Relaxed structures from a DFT study of these cases, among others:
- a bilayer of H-MoSTe (S-Mo-Te from the bottom) on MoSe2 in AbA BcB stacking; sites lettered from the bottom, anions in capitals, strained to a common lattice
- a bilayer of H-MoSTe (S-Mo-Te from the bottom) on MoSe2 in AbA CaC stacking; sites lettered from the bottom, anions in capitals, strained to a common lattice
- a bilayer of H-MoSTe (S-Mo-Te from the bottom) on MoSe2 midway between AbA BcB and AbA CaC stacking; sites lettered from the bottom, anions in capitals, strained to a common lattice
- a bilayer of H-MoSTe (S-Mo-Te from the bottom) on MoSe2 in AbA AbA stacking; sites lettered from the bottom, anions in capitals, strained to a common lattice
- a bilayer of H-MoSTe (S-Mo-Te from the bottom) on MoSe2 sliding from AbA BcB to AbA CaC stacking; sites lettered from the bottom, anions in capitals, strained to a common lattice
- a bilayer of H-MoSTe (S-Mo-Te from the bottom) on MoSe2 with its upper layer shifted 1/6 of the cell's long diagonal from AbA AbA stacking; sites lettered from the bottom, anions in capitals, strained to a common lattice
- a bilayer of H-MoSTe (S-Mo-Te from the bottom) on MoSe2 with its upper layer shifted 5/12 of the cell's long diagonal from AbA AbA stacking; sites lettered from the bottom, anions in capitals, strained to a common lattice
- a bilayer of H-MoSTe (S-Mo-Te from the bottom) on MoSe2 with its upper layer shifted 7/12 of the cell's long diagonal from AbA AbA stacking; sites lettered from the bottom, anions in capitals, strained to a common lattice

They can include metastable forms, forms that only their symmetry keeps from distorting, and reference structures, such as a clean host or a free molecule. Many lattices were held, and may come from another functional.

A free-standing sheet (2 Mo, 1 S, 2 Se and 1 Te atoms), relaxed in r2SCAN+rVV10:
6
Lattice="2.8797 -1.6626 0 2.8797 1.6626 0 0 0 24" pbc="T T F"
Se 0 0 6.777
Mo 1.92 0 8.43
Se 0 0 10.084
S 0 0 13.841
Mo 1.92 0 15.321
Te 0 0 17.222

A free-standing sheet (2 Mo, 1 S, 2 Se and 1 Te atoms), relaxed in r2SCAN+rVV10 with the layers' lateral shift held:
6
Lattice="2.8797 -1.6626 0 2.8797 1.6626 0 0 0 24" pbc="T T F"
Se 0.003 0 6.91
Mo 1.92 0 8.563
Se 5.755 0 10.217
S 0.964 0 13.708
Mo 2.88 0 15.188
Te 0.956 0 17.089

A free-standing sheet (2 Mo, 1 S, 2 Se and 1 Te atoms), relaxed in r2SCAN+rVV10:
6
Lattice="2.8797 -1.6626 0 2.8797 1.6626 0 0 0 24" pbc="T T F"
Se 0 0 7.11
Mo 1.92 0 8.762
Se 0 0 10.416
S 1.92 0 13.509
Mo 3.84 0 14.989
Te 1.92 0 16.89

A free-standing sheet (2 Mo, 1 S, 2 Se and 1 Te atoms), relaxed in r2SCAN+rVV10 with the layers' lateral shift held:
6
Lattice="2.8797 -1.6626 0 2.8797 1.6626 0 0 0 24" pbc="T T F"
Se 5.757 0 7.073
Mo 1.92 0 8.726
Se 0.002 0 10.379
S 2.398 0 13.546
Mo 4.32 0 15.025
Te 2.401 0 16.927

A free-standing sheet (2 Mo, 1 S, 2 Se and 1 Te atoms), relaxed in r2SCAN+rVV10 with the layers' lateral shift held:
6
Lattice="2.8797 -1.6626 0 2.8797 1.6626 0 0 0 24" pbc="T T F"
Se 5.759 0 7.043
Mo 1.92 0 8.696
Se 0 0 10.349
S 2.88 0 13.576
Mo 4.8 0 15.055
Te 2.879 0 16.957

A free-standing sheet (2 Mo, 1 S, 2 Se and 1 Te atoms), relaxed in r2SCAN+rVV10 with the layers' lateral shift held:
6
Lattice="2.8797 -1.6626 0 2.8797 1.6626 0 0 0 24" pbc="T T F"
Se 0.001 0 7.057
Mo 1.92 0 8.71
Se 5.758 0 10.363
S 3.361 0 13.561
Mo 5.279 0 15.042
Te 3.358 0 16.942

A free-standing sheet (2 Mo, 1 S, 2 Se and 1 Te atoms), relaxed in r2SCAN+rVV10:
6
Lattice="2.8797 -1.6626 0 2.8797 1.6626 0 0 0 24" pbc="T T F"
Se 0 0 7.085
Mo 1.92 0 8.738
Se 0 0 10.391
S 3.84 0 13.534
Mo 0 0 15.014
Te 3.84 0 16.915

A free-standing sheet (2 Mo, 1 S, 2 Se and 1 Te atoms), relaxed in r2SCAN+rVV10 with the layers' lateral shift held:
6
Lattice="2.8797 -1.6626 0 2.8797 1.6626 0 0 0 24" pbc="T T F"
Se 5.756 0 6.907
Mo 1.919 0 8.56
Se 0.004 0 10.214
S 4.796 0 13.712
Mo 0.96 0 15.191
Te 4.803 0 17.093

A free-standing sheet (2 Mo, 1 S, 2 Se and 1 Te atoms), relaxed in rev-vdW-DF2:
6
Lattice="2.8729 -1.6587 0 2.8729 1.6587 0 0 0 24" pbc="T T F"
Se 0 0 6.786
Mo 1.915 0 8.456
Se 0 0 10.128
S 0 0 13.803
Mo 1.915 0 15.294
Te 0 0 17.214

A free-standing sheet (2 Mo, 1 S, 2 Se and 1 Te atoms), relaxed in rev-vdW-DF2 with the layers' lateral shift held:
6
Lattice="2.8729 -1.6587 0 2.8729 1.6587 0 0 0 24" pbc="T T F"
Se 0.004 0 6.919
Mo 1.916 0 8.589
Se 5.742 0 10.261
S 0.961 0 13.67
Mo 2.873 0 15.161
Te 0.954 0 17.081

A free-standing sheet (2 Mo, 1 S, 2 Se and 1 Te atoms), relaxed in rev-vdW-DF2:
6
Lattice="2.8729 -1.6587 0 2.8729 1.6587 0 0 0 24" pbc="T T F"
Se 0 0 7.127
Mo 1.915 0 8.796
Se 0 0 10.468
S 1.915 0 13.463
Mo 3.831 0 14.954
Te 1.915 0 16.873

A free-standing sheet (2 Mo, 1 S, 2 Se and 1 Te atoms), relaxed in rev-vdW-DF2 with the layers' lateral shift held:
6
Lattice="2.8729 -1.6587 0 2.8729 1.6587 0 0 0 24" pbc="T T F"
Se 5.744 0 7.087
Mo 1.915 0 8.757
Se 0.002 0 10.429
S 2.392 0 13.502
Mo 4.309 0 14.994
Te 2.396 0 16.913

A free-standing sheet (2 Mo, 1 S, 2 Se and 1 Te atoms), relaxed in rev-vdW-DF2 with the layers' lateral shift held:
6
Lattice="2.8729 -1.6587 0 2.8729 1.6587 0 0 0 24" pbc="T T F"
Se 5.745 0 7.052
Mo 1.915 0 8.722
Se 0.001 0 10.393
S 2.873 0 13.538
Mo 4.788 0 15.029
Te 2.873 0 16.948

A free-standing sheet (2 Mo, 1 S, 2 Se and 1 Te atoms), relaxed in rev-vdW-DF2 with the layers' lateral shift held:
6
Lattice="2.8729 -1.6587 0 2.8729 1.6587 0 0 0 24" pbc="T T F"
Se 0.001 0 7.069
Mo 1.916 0 8.739
Se 5.745 0 10.41
S 3.354 0 13.52
Mo 5.267 0 15.012
Te 3.35 0 16.931

A free-standing sheet (2 Mo, 1 S, 2 Se and 1 Te atoms), relaxed in rev-vdW-DF2:
6
Lattice="2.8729 -1.6587 0 2.8729 1.6587 0 0 0 24" pbc="T T F"
Se 0 0 7.099
Mo 1.915 0 8.769
Se 0 0 10.44
S 3.831 0 13.49
Mo 0 0 14.983
Te 3.831 0 16.901

A free-standing sheet (2 Mo, 1 S, 2 Se and 1 Te atoms), relaxed in rev-vdW-DF2 with the layers' lateral shift held:
6
Lattice="2.8729 -1.6587 0 2.8729 1.6587 0 0 0 24" pbc="T T F"
Se 5.743 0 6.914
Mo 1.915 0 8.585
Se 0.004 0 10.256
S 4.784 0 13.675
Mo 0.958 0 15.166
Te 4.792 0 17.085

A free-standing sheet (2 Mo, 1 S, 2 Se and 1 Te atoms), relaxed in optB86b-vdW:
6
Lattice="2.8703 -1.6572 0 2.8703 1.6572 0 0 0 24" pbc="T T F"
Se 0 0 6.782
Mo 1.914 0 8.452
Se 0 0 10.125
S 0 0 13.807
Mo 1.914 0 15.298
Te 0 0 17.218

A free-standing sheet (2 Mo, 1 S, 2 Se and 1 Te atoms), relaxed in optB86b-vdW with the layers' lateral shift held:
6
Lattice="2.8703 -1.6572 0 2.8703 1.6572 0 0 0 24" pbc="T T F"
Se 0.003 0 6.912
Mo 1.914 0 8.582
Se 5.737 0 10.255
S 0.96 0 13.677
Mo 2.87 0 15.168
Te 0.953 0 17.088

A free-standing sheet (2 Mo, 1 S, 2 Se and 1 Te atoms), relaxed in optB86b-vdW:
6
Lattice="2.8703 -1.6572 0 2.8703 1.6572 0 0 0 24" pbc="T T F"
Se 0 0 7.118
Mo 1.914 0 8.788
Se 0 0 10.46
S 1.914 0 13.47
Mo 3.827 0 14.963
Te 1.914 0 16.882

A free-standing sheet (2 Mo, 1 S, 2 Se and 1 Te atoms), relaxed in optB86b-vdW with the layers' lateral shift held:
6
Lattice="2.8703 -1.6572 0 2.8703 1.6572 0 0 0 24" pbc="T T F"
Se 5.739 0 7.079
Mo 1.914 0 8.749
Se 0.002 0 10.421
S 2.39 0 13.51
Mo 4.306 0 15.002
Te 2.394 0 16.922

A free-standing sheet (2 Mo, 1 S, 2 Se and 1 Te atoms), relaxed in optB86b-vdW with the layers' lateral shift held:
6
Lattice="2.8703 -1.6572 0 2.8703 1.6572 0 0 0 24" pbc="T T F"
Se 5.74 0 7.043
Mo 1.914 0 8.714
Se 0.001 0 10.386
S 2.871 0 13.545
Mo 4.784 0 15.037
Te 2.87 0 16.956

A free-standing sheet (2 Mo, 1 S, 2 Se and 1 Te atoms), relaxed in optB86b-vdW with the layers' lateral shift held:
6
Lattice="2.8703 -1.6572 0 2.8703 1.6572 0 0 0 24" pbc="T T F"
Se 0.001 0 7.061
Mo 1.914 0 8.732
Se 5.739 0 10.403
S 3.351 0 13.527
Mo 5.262 0 15.02
Te 3.347 0 16.939

A free-standing sheet (2 Mo, 1 S, 2 Se and 1 Te atoms), relaxed in optB86b-vdW:
6
Lattice="2.8703 -1.6572 0 2.8703 1.6572 0 0 0 24" pbc="T T F"
Se 0 0 7.09
Mo 1.914 0 8.761
Se 0 0 10.432
S 3.827 0 13.498
Mo 0 0 14.991
Te 3.827 0 16.91

A free-standing sheet (2 Mo, 1 S, 2 Se and 1 Te atoms), relaxed in optB86b-vdW with the layers' lateral shift held:
6
Lattice="2.8703 -1.6572 0 2.8703 1.6572 0 0 0 24" pbc="T T F"
Se 5.738 0 6.908
Mo 1.913 0 8.578
Se 0.003 0 10.25
S 4.78 0 13.681
Mo 0.957 0 15.173
Te 4.788 0 17.092

A free-standing sheet (2 Mo, 1 S, 2 Se and 1 Te atoms), relaxed in LDA:
6
Lattice="2.8299 -1.6338 0 2.8299 1.6338 0 0 0 24" pbc="T T F"
Se 0 0 6.815
Mo 1.887 0 8.468
Se 0 0 10.122
S 0 0 13.804
Mo 1.887 0 15.28
Te 0 0 17.185

A free-standing sheet (2 Mo, 1 S, 2 Se and 1 Te atoms), relaxed in LDA with the layers' lateral shift held:
6
Lattice="2.8299 -1.6338 0 2.8299 1.6338 0 0 0 24" pbc="T T F"
Se 0.003 0 6.972
Mo 1.887 0 8.625
Se 5.657 0 10.28
S 0.946 0 13.646
Mo 2.83 0 15.122
Te 0.94 0 17.028

A free-standing sheet (2 Mo, 1 S, 2 Se and 1 Te atoms), relaxed in LDA:
6
Lattice="2.8299 -1.6338 0 2.8299 1.6338 0 0 0 24" pbc="T T F"
Se 0 0 7.226
Mo 1.887 0 8.878
Se 0 0 10.534
S 1.887 0 13.392
Mo 3.773 0 14.869
Te 1.887 0 16.775

A free-standing sheet (2 Mo, 1 S, 2 Se and 1 Te atoms), relaxed in LDA with the layers' lateral shift held:
6
Lattice="2.8299 -1.6338 0 2.8299 1.6338 0 0 0 24" pbc="T T F"
Se 5.657 0 7.18
Mo 1.887 0 8.833
Se 0.002 0 10.489
S 2.357 0 13.438
Mo 4.245 0 14.915
Te 2.36 0 16.82

A free-standing sheet (2 Mo, 1 S, 2 Se and 1 Te atoms), relaxed in LDA with the layers' lateral shift held:
6
Lattice="2.8299 -1.6338 0 2.8299 1.6338 0 0 0 24" pbc="T T F"
Se 5.659 0 7.137
Mo 1.887 0 8.79
Se 0.001 0 10.445
S 2.83 0 13.482
Mo 4.716 0 14.958
Te 2.829 0 16.864

A free-standing sheet (2 Mo, 1 S, 2 Se and 1 Te atoms), relaxed in LDA with the layers' lateral shift held:
6
Lattice="2.8299 -1.6338 0 2.8299 1.6338 0 0 0 24" pbc="T T F"
Se 0.001 0 7.156
Mo 1.887 0 8.81
Se 5.659 0 10.464
S 3.304 0 13.462
Mo 5.188 0 14.939
Te 3.299 0 16.844

A free-standing sheet (2 Mo, 1 S, 2 Se and 1 Te atoms), relaxed in LDA:
6
Lattice="2.8299 -1.6338 0 2.8299 1.6338 0 0 0 24" pbc="T T F"
Se 0 0 7.188
Mo 1.887 0 8.842
Se 0 0 10.496
S 3.773 0 13.429
Mo 0 0 14.907
Te 3.773 0 16.811

A free-standing sheet (2 Mo, 1 S, 2 Se and 1 Te atoms), relaxed in LDA with the layers' lateral shift held:
6
Lattice="2.8299 -1.6338 0 2.8299 1.6338 0 0 0 24" pbc="T T F"
Se 5.657 0 6.967
Mo 1.886 0 8.62
Se 0.003 0 10.275
S 4.713 0 13.652
Mo 0.943 0 15.128
Te 4.72 0 17.033

A free-standing sheet (2 Mo, 1 S, 2 Se and 1 Te atoms), relaxed in r2SCAN+rVV10 with the layers' lateral shift held:
6
Lattice="2.8797 -1.6626 0 2.8797 1.6626 0 0 0 24" pbc="T T F"
Se 2.879 1.659 6.987
Mo 1.92 -0.001 8.64
Se 2.88 -1.658 10.293
S 2.88 0.411 13.632
Mo 4.8 0.416 15.112
Te 2.88 0.42 17.013
